Relaxed structures from a DFT study of these cases:
- a single Ta adatom on α-cristobalite SiO2(101) with 4.9 single silanols per nm²
- a 2-atom Ta cluster on α-cristobalite SiO2(101) with 4.9 single silanols per nm²
- a 3-atom Ta cluster on α-cristobalite SiO2(101) with 4.9 single silanols per nm²
- a 4-atom Ta cluster on α-cristobalite SiO2(101) with 4.9 single silanols per nm²
- a 5-atom Ta cluster on α-cristobalite SiO2(101) with 4.9 single silanols per nm²
- a 6-atom Ta cluster on α-cristobalite SiO2(101) with 4.9 single silanols per nm²

They can include metastable forms and reference structures, such as a clean host or a free molecule. Learned potentials proposed many of the starting structures, and made any amorphous part.

A slab (H16O64Si32Ta5, net moment 1 μB), relaxed in r2SCAN+rVV10 with the first 40 atoms held:
117
Lattice="12.8567 0 0 -2.0524 12.6918 0 0 0 26.8" pbc="T T F"
H 7.08 2.814 2
H 3.353 5.987 2
H -0.375 9.16 2
H 8.755 12.333 2
H 1.73 0.184 2.474
H 10.859 3.357 2.474
H 7.132 6.53 2.474
H 3.405 9.703 2.474
O 5.86 1.102 3.332
O 2.133 4.275 3.332
O 11.262 7.448 3.332
O 7.535 10.621 3.332
Si 6.589 2.542 3.355
Si 2.862 5.715 3.355
Si -0.866 8.888 3.355
Si 8.264 12.061 3.355
Si 2.254 0.294 3.843
O 9.267 0.518 3.774
Si 11.383 3.467 3.843
O 5.539 3.691 3.774
Si 7.656 6.64 3.843
O 1.812 6.864 3.774
Si 3.929 9.813 3.843
O 10.941 10.037 3.774
O 0 2.816 3.898
O 9.129 5.989 3.898
O 5.402 9.162 3.898
O 1.675 12.335 3.898
Si 5.232 0.017 4.345
O 2.383 1.84 4.29
Si 1.505 3.19 4.345
O 11.512 5.013 4.29
Si 10.634 6.363 4.345
O 7.785 8.186 4.29
Si 6.907 9.536 4.345
O 4.058 11.359 4.29
O 7.806 2.578 4.414
O 4.078 5.75 4.414
O 0.351 8.923 4.414
O 9.48 12.096 4.414
Si 1.643 8.059 4.833
Si 10.783 11.242 4.843
Si 9.102 1.719 4.858
O 10.409 2.668 4.867
Si 5.372 4.893 4.852
O 6.682 5.843 4.865
O 2.949 9.016 4.868
O -0.769 12.192 4.866
O 5.263 0.642 5.831
O 1.512 3.853 5.821
O 10.7 6.973 5.837
O 6.985 10.149 5.845
O 5.135 4.339 6.348
O 1.385 7.398 6.275
O 10.612 10.672 6.344
O 8.894 1.145 6.358
O 5.664 8.391 7.245
Si 4.713 0.385 7.32
O 0.236 2.121 7.261
Si 0.952 3.585 7.314
O 9.438 5.226 7.336
Si 10.158 6.669 7.323
Si 6.39 9.827 7.309
O 1.939 11.63 7.367
O 3.67 1.536 7.722
Si 2.03 7.541 7.736
O 9.072 7.838 7.662
O 5.341 10.986 7.706
O 7.234 3.848 7.832
Si 5.758 4.479 7.837
O -0.065 4.714 7.813
O 3.52 6.92 7.779
Si -1.67 10.853 7.843
Si 9.457 1.278 7.874
O 10.959 0.687 7.951
O -0.198 10.21 7.995
O 2.191 9.12 8.075
Si 12.476 1.074 8.324
O 5.877 6.018 8.324
Si 4.984 7.361 8.291
Si 1.354 10.467 8.309
O -1.569 12.398 8.29
O 5.94 0.417 8.368
O 9.521 2.805 8.378
O 2.186 3.57 8.361
Si 8.713 4.212 8.38
O 11.332 6.795 8.431
O 7.556 9.805 8.451
Si 8.932 9.018 8.745
Si 3.48 2.732 8.803
O 1.133 6.727 8.791
O 10.182 10.027 8.806
Si 5.137 12.175 8.786
O 8.519 0.392 8.855
O 4.8 3.661 8.853
Si -0.383 5.739 9.096
H 11.513 3.591 9.702
O 4.954 8.112 9.737
O 12.483 1.754 9.81
O 11.25 4.52 9.826
O 8.519 4.894 9.839
O 1.503 10.891 9.912
H 2.409 11.118 10.188
O 4.688 11.536 10.219
H 0.476 1.871 10.251
O 3.139 2.135 10.275
H 9.349 4.98 10.335
H 4.151 8.053 10.278
O 9.023 8.354 10.265
H 8.456 7.592 10.451
H 5.137 10.733 10.502
H 3.849 2.003 10.904
Ta 1.192 6.853 10.965
Ta 11.267 7.836 10.963
Ta 0.525 9.228 11.378
Ta -0.803 5.509 11.616
Ta -0.29 7.62 13.186

A slab (H16O64Si32Ta5, net moment 1 μB), relaxed in r2SCAN+rVV10 with the first 40 atoms held:
117
Lattice="12.8567 0 0 -2.0524 12.6918 0 0 0 26.8" pbc="T T F"
H 7.08 2.814 2
H 3.353 5.987 2
H -0.375 9.16 2
H 8.755 12.333 2
H 1.73 0.184 2.474
H 10.859 3.357 2.474
H 7.132 6.53 2.474
H 3.405 9.703 2.474
O 5.86 1.102 3.332
O 2.133 4.275 3.332
O 11.262 7.448 3.332
O 7.535 10.621 3.332
Si 6.589 2.542 3.355
Si 2.862 5.715 3.355
Si -0.866 8.888 3.355
Si 8.264 12.061 3.355
Si 2.254 0.294 3.843
O 9.267 0.518 3.774
Si 11.383 3.467 3.843
O 5.539 3.691 3.774
Si 7.656 6.64 3.843
O 1.812 6.864 3.774
Si 3.929 9.813 3.843
O 10.941 10.037 3.774
O 0 2.816 3.898
O 9.129 5.989 3.898
O 5.402 9.162 3.898
O 1.675 12.335 3.898
Si 5.232 0.017 4.345
O 2.383 1.84 4.29
Si 1.505 3.19 4.345
O 11.512 5.013 4.29
Si 10.634 6.363 4.345
O 7.785 8.186 4.29
Si 6.907 9.536 4.345
O 4.058 11.359 4.29
O 7.806 2.578 4.414
O 4.078 5.75 4.414
O 0.351 8.923 4.414
O 9.48 12.096 4.414
Si 1.649 8.066 4.848
Si 9.105 1.722 4.862
O 10.412 2.67 4.862
Si 5.371 4.891 4.851
O 6.679 5.841 4.867
O 2.954 9.017 4.866
Si 10.781 11.24 4.852
O -0.772 12.194 4.864
O 5.271 0.651 5.825
O 1.521 3.836 5.825
O 10.691 7.003 5.818
O 6.941 10.12 5.854
O 5.098 4.325 6.337
O 1.431 7.488 6.341
O 8.919 1.189 6.377
O 10.599 10.681 6.359
O 9.26 5.253 7.146
O 0.156 2.086 7.218
Si 10.01 6.68 7.239
O 1.836 11.602 7.218
Si 4.632 0.348 7.269
Si 0.905 3.52 7.275
O 5.5 8.45 7.297
Si 6.319 9.849 7.318
O 3.576 1.513 7.634
O 8.988 7.881 7.578
O -0.152 4.671 7.694
O 5.328 11.072 7.677
Si 5.657 4.448 7.85
Si 9.398 1.385 7.918
O 7.134 3.819 7.901
Si 1.963 7.652 7.859
Si -1.753 10.854 7.887
O 3.421 6.993 8.023
O 10.881 0.778 8.12
O -0.271 10.257 8.096
Si 8.623 4.306 8.319
O 5.776 5.993 8.324
O 2.092 9.201 8.29
O -1.68 12.401 8.342
O 5.797 0.373 8.388
Si 12.429 1.111 8.382
O 9.488 2.933 8.371
O 2.083 3.553 8.379
O 11.182 6.691 8.36
Si 4.949 7.378 8.379
O 7.481 9.808 8.448
Si 1.28 10.595 8.366
Si -0.344 5.882 8.74
Si 3.374 2.658 8.761
O 4.668 3.624 8.833
O 0.927 6.859 8.82
Si 8.832 8.974 8.761
O 10.083 10.015 8.827
Si 5.07 12.227 8.783
O 8.38 0.544 8.855
O 8.63 5.151 9.668
O -0.22 1.865 9.817
O 5.109 8.086 9.836
O 1.487 11.3 9.821
H 0.674 1.826 10.186
O 2.997 1.969 10.187
O 8.813 8.223 10.193
H 2.378 11.238 10.192
O 4.705 11.551 10.218
H -0.621 4.239 10.276
O -0.556 5.208 10.254
H 3.349 1.088 10.358
H 5.18 10.752 10.468
H 5.391 7.556 10.588
Ta 8.704 6.32 11.266
Ta 10.336 8.626 11.598
Ta 11.258 6.317 11.939
H 8.395 4.758 12.306
H 7.66 7.339 12.495
Ta 9.747 5.166 13.562
Ta 9.249 7.556 13.581

A slab (H16O64Si32Ta5, net moment 1 μB), relaxed in PBEsol with the first 40 atoms held:
117
Lattice="12.8567 0 0 -2.0524 12.6918 0 0 0 26.8" pbc="T T F"
H 7.08 2.814 2
H 3.353 5.987 2
H -0.375 9.16 2
H 8.755 12.333 2
H 1.73 0.184 2.474
H 10.859 3.357 2.474
H 7.132 6.53 2.474
H 3.405 9.703 2.474
O 5.86 1.102 3.332
O 2.133 4.275 3.332
O 11.262 7.448 3.332
O 7.535 10.621 3.332
Si 6.589 2.542 3.355
Si 2.862 5.715 3.355
Si -0.866 8.888 3.355
Si 8.264 12.061 3.355
Si 2.254 0.294 3.843
O 9.267 0.518 3.774
Si 11.383 3.467 3.843
O 5.539 3.691 3.774
Si 7.656 6.64 3.843
O 1.812 6.864 3.774
Si 3.929 9.813 3.843
O 10.941 10.037 3.774
O 0 2.816 3.898
O 9.129 5.989 3.898
O 5.402 9.162 3.898
O 1.675 12.335 3.898
Si 5.232 0.017 4.345
O 2.383 1.84 4.29
Si 1.505 3.19 4.345
O 11.512 5.013 4.29
Si 10.634 6.363 4.345
O 7.785 8.186 4.29
Si 6.907 9.536 4.345
O 4.058 11.359 4.29
O 7.806 2.578 4.414
O 4.078 5.75 4.414
O 0.351 8.923 4.414
O 9.48 12.096 4.414
Si 9.108 1.718 4.866
O 10.415 2.675 4.88
Si 5.381 4.891 4.868
O 6.689 5.844 4.881
Si 1.65 8.063 4.869
O 2.958 9.02 4.883
Si 10.768 11.233 4.868
O -0.767 12.18 4.885
O 1.507 3.827 5.847
O 10.665 7.047 5.809
O 6.971 10.203 5.81
O 5.333 0.593 5.854
O 8.915 1.174 6.384
O 5.193 4.33 6.383
O 1.45 7.516 6.394
O 10.472 10.695 6.379
O 9.335 5.251 7.195
O 5.732 8.398 7.242
Si 4.752 0.288 7.327
O 0.183 2.1 7.3
Si 10.125 6.677 7.28
Si 6.464 9.854 7.304
O 1.877 11.578 7.333
Si 0.977 3.521 7.352
O 3.704 1.474 7.655
O 5.383 10.994 7.719
O 9.099 7.82 7.804
O -0.301 10.168 7.824
Si 9.457 1.307 7.913
Si 5.75 4.49 7.907
O -0.026 4.653 7.908
Si 2.023 7.669 7.905
Si 11.082 10.84 7.874
O 7.239 3.865 8.049
O 3.53 7.117 8.013
O 10.941 0.668 8.055
Si 8.778 4.256 8.345
O 11.374 6.615 8.303
O 7.708 9.913 8.318
Si 12.471 1.062 8.399
O 9.594 2.86 8.392
O 2.228 3.465 8.382
O 5.843 6.027 8.388
Si 5.07 7.457 8.398
O 2.061 9.213 8.433
Si 1.167 10.556 8.368
O -1.578 12.377 8.352
O 5.9 0.285 8.461
Si 3.533 2.613 8.787
O 8.463 0.503 8.899
O 4.792 3.626 8.898
Si 5.185 12.127 8.866
O 1.086 6.855 8.98
Si 8.846 8.923 9.001
O 10.12 10.09 8.988
Si -0.198 5.698 9.19
O 9.008 5.106 9.753
O 5.183 8.2 9.841
O -0.186 1.765 9.875
O 1.117 11.302 9.871
H 1.219 12.286 9.934
O 3.341 1.761 10.181
H 6.134 8.27 10.15
H 0.418 3.644 10.266
O 7.834 8.424 10.262
O 5.013 11.461 10.332
O 0.654 4.593 10.435
Ta 10.711 6.888 10.379
H 4.931 10.488 10.351
H -0.023 1.142 10.607
H 9.13 4.632 10.601
Ta 0.326 7.869 10.881
H 3.561 2.195 11.019
H 8.354 8.028 11.016
Ta 10.809 9.34 11.021
Ta 0.054 10.261 11.535
Ta -0.541 5.698 11.777

A slab (H16O64Si32Ta5, net moment 1 μB), relaxed in rev-vdW-DF2 with the first 40 atoms held:
117
Lattice="12.8567 0 0 -2.0524 12.6918 0 0 0 26.8" pbc="T T F"
H 7.08 2.814 2
H 3.353 5.987 2
H -0.375 9.16 2
H 8.755 12.333 2
H 1.73 0.184 2.474
H 10.859 3.357 2.474
H 7.132 6.53 2.474
H 3.405 9.703 2.474
O 5.86 1.102 3.332
O 2.133 4.275 3.332
O 11.262 7.448 3.332
O 7.535 10.621 3.332
Si 6.589 2.542 3.355
Si 2.862 5.715 3.355
Si -0.866 8.888 3.355
Si 8.264 12.061 3.355
Si 2.254 0.294 3.843
O 9.267 0.518 3.774
Si 11.383 3.467 3.843
O 5.539 3.691 3.774
Si 7.656 6.64 3.843
O 1.812 6.864 3.774
Si 3.929 9.813 3.843
O 10.941 10.037 3.774
O 0 2.816 3.898
O 9.129 5.989 3.898
O 5.402 9.162 3.898
O 1.675 12.335 3.898
Si 5.232 0.017 4.345
O 2.383 1.84 4.29
Si 1.505 3.19 4.345
O 11.512 5.013 4.29
Si 10.634 6.363 4.345
O 7.785 8.186 4.29
Si 6.907 9.536 4.345
O 4.058 11.359 4.29
O 7.806 2.578 4.414
O 4.078 5.75 4.414
O 0.351 8.923 4.414
O 9.48 12.096 4.414
Si 9.108 1.715 4.874
O 10.417 2.675 4.892
Si 5.38 4.89 4.868
O 6.689 5.85 4.89
Si 1.649 8.055 4.875
O 2.957 9.021 4.894
Si 10.772 11.229 4.88
O -0.765 12.183 4.897
O 5.269 0.646 5.845
O 1.484 3.871 5.821
O 10.681 7.053 5.814
O 6.932 10.256 5.789
O 8.921 1.151 6.392
O 5.201 4.297 6.372
O 1.457 7.446 6.378
O 10.53 10.657 6.399
O 9.395 5.264 7.234
O 5.753 8.429 7.25
Si 4.728 0.354 7.342
O 0.293 2.076 7.313
Si 0.997 3.552 7.336
Si 10.176 6.7 7.308
Si 6.415 9.914 7.278
O 1.967 11.577 7.364
O 5.321 11.02 7.739
O 3.655 1.48 7.778
O 9.116 7.847 7.807
Si 9.513 1.284 7.908
Si 5.818 4.465 7.874
O -0.069 4.626 7.904
O 3.602 7.019 7.945
Si 2.084 7.579 7.875
O -0.216 10.141 7.9
Si -1.699 10.798 7.897
O 11.008 0.656 8.01
O 7.302 3.81 7.983
O 2.302 3.621 8.292
Si 8.825 4.231 8.347
O 5.978 6.021 8.306
O 11.412 6.68 8.348
O 2.171 9.143 8.339
O 7.699 10.032 8.255
O 5.946 0.436 8.412
Si 12.54 1.035 8.395
O 9.656 2.837 8.388
Si 5.125 7.404 8.359
Si 1.29 10.498 8.367
O -1.525 12.339 8.362
Si 3.527 2.716 8.829
Si 5.158 12.201 8.849
O 8.535 0.455 8.911
O 4.856 3.652 8.897
Si 8.83 9.041 8.878
O 1.181 6.77 8.977
O 10.192 10.02 9.01
Si -0.148 5.662 9.211
O 9.002 5.06 9.774
O 5.198 8.096 9.839
O -0.157 1.708 9.894
O 1.311 11.162 9.909
H 6.11 8.162 10.206
H 2.132 11.639 10.164
O 3.241 2.058 10.299
H 0.462 3.565 10.258
O 8.06 8.586 10.269
O 4.763 11.573 10.305
O 0.744 4.5 10.419
Ta 10.859 6.847 10.498
H 4.991 10.642 10.474
H 0.24 1.125 10.566
H 9.008 4.577 10.622
Ta 0.507 7.752 10.996
H 8.647 8.175 10.979
H 3.249 2.664 11.056
Ta 11.029 9.279 11.2
Ta 0.289 10.156 11.698
Ta -0.391 5.577 11.854

A slab (H16O64Si32Ta5, net moment 1 μB), relaxed in PBEsol with the first 40 atoms held:
117
Lattice="12.8567 0 0 -2.0524 12.6918 0 0 0 26.8" pbc="T T F"
H 7.08 2.814 2
H 3.353 5.987 2
H -0.375 9.16 2
H 8.755 12.333 2
H 1.73 0.184 2.474
H 10.859 3.357 2.474
H 7.132 6.53 2.474
H 3.405 9.703 2.474
O 5.86 1.102 3.332
O 2.133 4.275 3.332
O 11.262 7.448 3.332
O 7.535 10.621 3.332
Si 6.589 2.542 3.355
Si 2.862 5.715 3.355
Si -0.866 8.888 3.355
Si 8.264 12.061 3.355
Si 2.254 0.294 3.843
O 9.267 0.518 3.774
Si 11.383 3.467 3.843
O 5.539 3.691 3.774
Si 7.656 6.64 3.843
O 1.812 6.864 3.774
Si 3.929 9.813 3.843
O 10.941 10.037 3.774
O 0 2.816 3.898
O 9.129 5.989 3.898
O 5.402 9.162 3.898
O 1.675 12.335 3.898
Si 5.232 0.017 4.345
O 2.383 1.84 4.29
Si 1.505 3.19 4.345
O 11.512 5.013 4.29
Si 10.634 6.363 4.345
O 7.785 8.186 4.29
Si 6.907 9.536 4.345
O 4.058 11.359 4.29
O 7.806 2.578 4.414
O 4.078 5.75 4.414
O 0.351 8.923 4.414
O 9.48 12.096 4.414
Si 5.375 4.891 4.843
Si 9.105 1.718 4.858
O 10.417 2.668 4.883
O 6.682 5.848 4.885
Si 1.652 8.062 4.856
O 2.959 9.022 4.879
Si 10.785 11.237 4.875
O -0.768 12.199 4.878
O 5.272 0.677 5.829
O 10.728 6.997 5.839
O 1.511 3.809 5.857
O 6.903 10.122 5.86
O 8.876 1.124 6.349
O 5.121 4.259 6.314
O 1.473 7.443 6.337
O 10.627 10.702 6.402
O 9.34 5.28 7.197
Si 4.681 0.377 7.3
Si 10.122 6.702 7.319
O 1.851 11.66 7.266
Si 0.975 3.628 7.378
Si 6.344 9.909 7.361
O 0.282 2.165 7.483
O 5.538 8.503 7.476
O 9.064 7.903 7.645
O 3.613 1.531 7.725
O 5.332 11.119 7.728
Si 9.487 1.315 7.843
O 7.276 3.779 7.795
Si 5.812 4.433 7.767
O 0.021 4.828 7.842
O 10.961 0.654 7.915
Si 1.993 7.691 7.853
Si -1.701 10.853 7.941
O 3.443 6.955 8.049
O -0.21 10.236 8.117
O 9.656 2.873 8.246
O 5.91 6 8.156
O 2.252 9.262 8.15
Si 8.753 4.231 8.289
O 5.863 0.448 8.407
O 2.269 3.692 8.415
Si 4.982 7.3 8.396
O 7.565 9.95 8.422
Si 1.345 10.586 8.384
O -1.604 12.402 8.425
Si 12.429 1.077 8.467
O 11.201 6.688 8.514
Si 3.55 2.754 8.758
O 4.906 3.611 8.837
O 0.832 7.15 8.848
Si 8.858 9.031 8.793
Si 5.132 12.298 8.827
O 8.492 0.559 8.887
O 10.152 10.006 8.898
Si -0.394 5.792 9.151
H 11.345 3.521 9.715
O 8.696 4.862 9.784
O 1.551 11.154 9.898
O 12.221 1.709 9.954
O 11.288 4.471 9.984
O 5.098 7.661 10.024
H 9.63 4.811 10.139
O 8.447 8.351 10.225
H 2.463 11.125 10.245
O 3.132 2.339 10.316
H 6.025 7.78 10.332
O 4.745 11.714 10.304
H 0.055 2.245 10.43
H 8.94 7.549 10.473
H 5.443 11.294 10.831
H 3.779 1.912 10.904
Ta 2.122 4.378 10.923
Ta 1.023 7.082 11.005
Ta 3.408 6.534 11.38
Ta -0.238 5.011 11.592
Ta 1.884 5.564 13.181

A slab (H16O64Si32Ta5, net moment 1 μB), relaxed in rev-vdW-DF2 with the first 40 atoms held:
117
Lattice="12.8567 0 0 -2.0524 12.6918 0 0 0 26.8" pbc="T T F"
H 7.08 2.814 2
H 3.353 5.987 2
H -0.375 9.16 2
H 8.755 12.333 2
H 1.73 0.184 2.474
H 10.859 3.357 2.474
H 7.132 6.53 2.474
H 3.405 9.703 2.474
O 5.86 1.102 3.332
O 2.133 4.275 3.332
O 11.262 7.448 3.332
O 7.535 10.621 3.332
Si 6.589 2.542 3.355
Si 2.862 5.715 3.355
Si -0.866 8.888 3.355
Si 8.264 12.061 3.355
Si 2.254 0.294 3.843
O 9.267 0.518 3.774
Si 11.383 3.467 3.843
O 5.539 3.691 3.774
Si 7.656 6.64 3.843
O 1.812 6.864 3.774
Si 3.929 9.813 3.843
O 10.941 10.037 3.774
O 0 2.816 3.898
O 9.129 5.989 3.898
O 5.402 9.162 3.898
O 1.675 12.335 3.898
Si 5.232 0.017 4.345
O 2.383 1.84 4.29
Si 1.505 3.19 4.345
O 11.512 5.013 4.29
Si 10.634 6.363 4.345
O 7.785 8.186 4.29
Si 6.907 9.536 4.345
O 4.058 11.359 4.29
O 7.806 2.578 4.414
O 4.078 5.75 4.414
O 0.351 8.923 4.414
O 9.48 12.096 4.414
Si 5.373 4.888 4.849
Si 9.103 1.715 4.863
O 10.418 2.668 4.893
O 6.684 5.845 4.895
Si 1.651 8.06 4.861
O 2.961 9.022 4.888
Si 10.783 11.234 4.876
O -0.766 12.198 4.889
O 5.279 0.684 5.832
O 10.716 7.001 5.843
O 1.514 3.821 5.857
O 6.914 10.135 5.859
O 5.104 4.244 6.316
O 1.468 7.426 6.339
O 8.872 1.105 6.35
O 10.608 10.666 6.39
O 9.363 5.265 7.233
Si 4.687 0.371 7.303
Si 10.118 6.708 7.331
O 1.866 11.644 7.254
Si 0.981 3.64 7.382
O 5.557 8.472 7.441
Si 6.34 9.899 7.355
O 0.284 2.172 7.489
O 3.606 1.515 7.733
O 7.287 3.733 7.741
O 9.041 7.897 7.664
O 5.307 11.094 7.725
Si 9.508 1.277 7.839
Si 5.823 4.4 7.761
O 0.021 4.84 7.845
Si 2.018 7.667 7.848
O 10.988 0.614 7.883
Si -1.677 10.819 7.915
O 3.465 6.915 8.032
O -0.191 10.174 8.049
O 2.297 9.243 8.143
O 9.68 2.839 8.249
O 5.944 5.969 8.153
Si 8.752 4.186 8.285
O 5.868 0.436 8.421
Si 12.459 1.038 8.444
O 2.277 3.698 8.419
Si 5.008 7.271 8.375
O 7.553 9.945 8.436
Si 1.357 10.552 8.354
O -1.546 12.379 8.368
O 11.212 6.725 8.518
Si 3.546 2.744 8.767
O 4.916 3.588 8.843
Si 8.859 9.04 8.808
Si 5.137 12.274 8.836
O 8.516 0.517 8.886
O 0.871 7.144 8.869
O 10.169 10.004 8.896
Si -0.397 5.808 9.158
H 11.294 3.552 9.667
O 8.602 4.783 9.793
O 1.507 11.124 9.879
O 12.238 1.609 9.956
O 11.288 4.484 9.98
O 5.109 7.651 10.005
H 9.493 4.808 10.216
O 3.136 2.323 10.329
H 6.029 7.764 10.331
O 8.467 8.395 10.266
H 2.379 11.012 10.301
O 4.78 11.681 10.321
H 0.064 2.125 10.447
H 9.078 7.738 10.639
H 3.76 1.82 10.882
H 5.503 11.327 10.86
Ta 2.157 4.4 11.033
Ta 1.032 7.107 11.041
Ta 3.431 6.578 11.472
Ta -0.242 5.032 11.62
Ta 1.853 5.622 13.272

A slab (H16O64Si32Ta6, net moment 2 μB), relaxed in r2SCAN+rVV10 with the first 40 atoms held:
118
Lattice="12.8567 0 0 -2.0524 12.6918 0 0 0 26.8" pbc="T T F"
H 7.08 2.814 2
H 3.353 5.987 2
H -0.375 9.16 2
H 8.755 12.333 2
H 1.73 0.184 2.474
H 10.859 3.357 2.474
H 7.132 6.53 2.474
H 3.405 9.703 2.474
O 5.86 1.102 3.332
O 2.133 4.275 3.332
O 11.262 7.448 3.332
O 7.535 10.621 3.332
Si 6.589 2.542 3.355
Si 2.862 5.715 3.355
Si -0.866 8.888 3.355
Si 8.264 12.061 3.355
Si 2.254 0.294 3.843
O 9.267 0.518 3.774
Si 11.383 3.467 3.843
O 5.539 3.691 3.774
Si 7.656 6.64 3.843
O 1.812 6.864 3.774
Si 3.929 9.813 3.843
O 10.941 10.037 3.774
O 0 2.816 3.898
O 9.129 5.989 3.898
O 5.402 9.162 3.898
O 1.675 12.335 3.898
Si 5.232 0.017 4.345
O 2.383 1.84 4.29
Si 1.505 3.19 4.345
O 11.512 5.013 4.29
Si 10.634 6.363 4.345
O 7.785 8.186 4.29
Si 6.907 9.536 4.345
O 4.058 11.359 4.29
O 7.806 2.578 4.414
O 4.078 5.75 4.414
O 0.351 8.923 4.414
O 9.48 12.096 4.414
Si 9.101 1.718 4.849
Si 5.372 4.892 4.841
Si 1.646 8.066 4.836
O 10.41 2.667 4.869
O 6.68 5.842 4.869
O 2.955 9.015 4.867
Si 10.783 11.239 4.854
O -0.773 12.198 4.864
O 5.27 0.68 5.822
O 1.522 3.841 5.817
O 6.964 10.132 5.845
O 10.711 6.957 5.853
O 8.87 1.13 6.336
O 5.116 4.302 6.321
O 1.41 7.465 6.313
O 10.638 10.67 6.359
O 2.013 11.534 7.209
Si 4.753 0.298 7.296
Si 1.027 3.559 7.321
O 5.68 8.381 7.325
Si 6.426 9.814 7.332
O 0.327 2.102 7.366
O 9.497 5.239 7.385
Si 10.229 6.684 7.378
O 7.293 3.8 7.683
O 5.372 10.966 7.736
O 10.996 0.64 7.813
Si 9.501 1.248 7.82
O 3.654 1.37 7.812
Si 5.809 4.408 7.776
O 0.018 4.697 7.803
O 3.533 6.925 7.808
Si 2.066 7.602 7.77
O 9.166 7.842 7.765
Si -1.633 10.829 7.864
O -0.142 10.223 7.993
O 2.232 9.14 8.233
Si 12.471 1.026 8.345
O 9.613 2.792 8.298
O 2.34 3.598 8.275
Si 8.732 4.165 8.317
O 5.883 5.931 8.297
Si 5.025 7.297 8.325
Si 1.404 10.524 8.324
O -1.54 12.378 8.318
O 5.969 0.364 8.354
O 7.629 9.848 8.406
O 11.432 6.75 8.46
Si 3.562 2.678 8.739
O 8.563 0.407 8.836
O 4.928 3.511 8.798
O 1.122 6.829 8.843
Si 8.96 9.033 8.84
O 10.244 10.017 8.849
Si 5.191 12.168 8.8
Si -0.304 5.7 9.076
H 11.146 3.667 9.373
O 12.272 1.637 9.837
O 11.237 4.527 9.82
O 8.455 4.695 9.82
O 4.998 7.958 9.811
O 1.569 11.193 9.8
H 2.453 11.143 10.188
H 0.153 2.049 10.332
O 3.182 2.227 10.3
H 9.265 4.911 10.296
O 8.7 8.491 10.345
O 4.793 11.579 10.265
H 3.34 1.312 10.564
H 4.95 7.359 10.566
H 5.293 10.824 10.588
Ta 1.708 6.225 10.821
H 9.471 8.219 10.848
Ta -0.318 4.5 11.493
Ta 2.175 3.826 11.616
Ta 0.74 6.13 13.2
Ta 3.166 5.445 13.35
Ta 1.208 3.77 13.986

A slab (H16O64Si32Ta6, net moment 2 μB), relaxed in r2SCAN+rVV10 with the first 40 atoms held:
118
Lattice="12.8567 0 0 -2.0524 12.6918 0 0 0 26.8" pbc="T T F"
H 7.08 2.814 2
H 3.353 5.987 2
H -0.375 9.16 2
H 8.755 12.333 2
H 1.73 0.184 2.474
H 10.859 3.357 2.474
H 7.132 6.53 2.474
H 3.405 9.703 2.474
O 5.86 1.102 3.332
O 2.133 4.275 3.332
O 11.262 7.448 3.332
O 7.535 10.621 3.332
Si 6.589 2.542 3.355
Si 2.862 5.715 3.355
Si -0.866 8.888 3.355
Si 8.264 12.061 3.355
Si 2.254 0.294 3.843
O 9.267 0.518 3.774
Si 11.383 3.467 3.843
O 5.539 3.691 3.774
Si 7.656 6.64 3.843
O 1.812 6.864 3.774
Si 3.929 9.813 3.843
O 10.941 10.037 3.774
O 0 2.816 3.898
O 9.129 5.989 3.898
O 5.402 9.162 3.898
O 1.675 12.335 3.898
Si 5.232 0.017 4.345
O 2.383 1.84 4.29
Si 1.505 3.19 4.345
O 11.512 5.013 4.29
Si 10.634 6.363 4.345
O 7.785 8.186 4.29
Si 6.907 9.536 4.345
O 4.058 11.359 4.29
O 7.806 2.578 4.414
O 4.078 5.75 4.414
O 0.351 8.923 4.414
O 9.48 12.096 4.414
Si 9.1 1.718 4.848
Si 5.371 4.892 4.84
Si 1.65 8.066 4.842
O 10.41 2.667 4.87
O 6.681 5.84 4.869
O 2.954 9.019 4.866
Si 10.781 11.238 4.856
O -0.773 12.196 4.864
O 5.264 0.677 5.822
O 1.512 3.835 5.82
O 6.964 10.161 5.832
O 10.711 6.957 5.853
O 8.86 1.129 6.332
O 5.107 4.299 6.317
O 1.458 7.471 6.331
O 10.623 10.67 6.361
O 5.66 8.376 7.233
O 1.953 11.568 7.215
Si 4.728 0.316 7.295
Si 1.014 3.571 7.327
Si 6.392 9.817 7.298
O 0.319 2.112 7.396
O 9.485 5.228 7.367
Si 10.215 6.675 7.372
O 7.281 3.789 7.682
O 9.141 7.83 7.748
O 5.33 10.957 7.717
O 10.982 0.641 7.809
Si 9.484 1.24 7.818
O 3.654 1.416 7.8
Si 5.806 4.417 7.768
O 0.004 4.717 7.792
Si 2.057 7.635 7.814
Si -1.67 10.827 7.874
O 3.533 6.987 7.954
O -0.181 10.221 8.017
O 5.917 5.953 8.244
O 9.592 2.782 8.305
O 2.329 3.629 8.276
Si 8.721 4.161 8.309
Si 5.071 7.324 8.316
O 2.203 9.181 8.257
Si 1.359 10.556 8.338
O -1.57 12.374 8.329
O 5.944 0.361 8.355
Si 12.451 1.03 8.359
O 7.581 9.835 8.389
O 11.402 6.75 8.468
Si 3.552 2.712 8.744
O 8.544 0.387 8.822
O 4.912 3.558 8.81
Si 8.914 9.022 8.815
O 10.191 10.011 8.848
Si 5.164 12.158 8.787
O 1.093 6.852 8.857
Si -0.324 5.702 9.081
H 11.135 3.656 9.344
O 11.211 4.515 9.795
O 8.451 4.714 9.808
O 5.158 7.965 9.811
O 1.521 11.242 9.808
O 12.236 1.625 9.854
H 2.399 11.179 10.207
O 3.176 2.232 10.295
H 9.275 4.876 10.284
H 5.953 7.759 10.316
O 8.589 8.463 10.308
O 4.77 11.568 10.252
H 0.104 2.063 10.351
H 3.303 1.303 10.526
H 5.262 10.808 10.573
Ta 1.68 6.188 10.83
H 9.311 8.057 10.794
Ta -0.366 4.472 11.488
Ta 2.124 3.789 11.637
Ta 0.678 6.102 13.193
Ta 3.086 5.387 13.406
Ta 1.103 3.73 13.988
